Relaxed crystal structures

Dy2CF2 (P-3m1), relaxed in r2SCAN:
{"group": "P-3m1", "cell": {"a": 3.658, "c": 6.288}, "sites": [["Dy", "2d", "1/3", "2/3", 0.215], ["C", "1a", 0, 0, 0], ["F", "2d", "1/3", "2/3", 0.6122]]}

Dy2NF2 (P-3m1), relaxed in r2SCAN+rVV10:
{"group": "P-3m1", "cell": {"a": 3.507, "c": 6.411}, "sites": [["Dy", "2d", "1/3", "2/3", 0.2047], ["N", "1a", 0, 0, 0], ["F", "2d", "1/3", "2/3", 0.614]]}

Dy2NH2 (P-3m1), relaxed in r2SCAN+rVV10:
{"group": "P-3m1", "cell": {"a": 3.526, "c": 5.794}, "sites": [["Dy", "2d", "1/3", "2/3", 0.2324], ["N", "1a", 0, 0, 0], ["H", "2d", "1/3", "2/3", 0.6152]]}

Dy2O2I (P-3m1), relaxed in r2SCAN+rVV10:
{"group": "P-3m1", "cell": {"a": 3.901, "c": 7.429}, "sites": [["Dy", "2d", "1/3", "2/3", 0.333], ["I", "1a", 0, 0, 0], ["O", "2d", "1/3", "2/3", 0.6319]]}

DyAl2Si2 (P-3m1), relaxed in r2SCAN+rVV10:
{"group": "P-3m1", "cell": {"a": 4.166, "c": 6.574}, "sites": [["Dy", "1a", 0, 0, 0], ["Si", "2d", "1/3", "2/3", 0.2596], ["Al", "2d", "1/3", "2/3", 0.6429]]}

Dy2CF2 (R-3m), relaxed in r2SCAN+rVV10:
{"group": "R-3m", "cell": {"a": 3.549, "c": 21.267}, "sites": [["C", "3a", 0, 0, 0], ["Dy", "6c", 0, 0, 0.3977], ["F", "6c", 0, 0, 0.2152]]}

Dy2CF2 (P4/nmm), relaxed in r2SCAN+rVV10:
{"group": "P4/nmm", "origin": 2, "cell": {"a": 3.602, "c": 10.531}, "sites": [["F", "2a", 0.75, 0.25, 0], ["Dy", "2c", 0.25, 0.25, 0.1464], ["C", "2c", 0.25, 0.25, 0.3634], ["Dy", "2c", 0.25, 0.25, 0.6103], ["F", "2c", 0.25, 0.25, 0.8302]]}
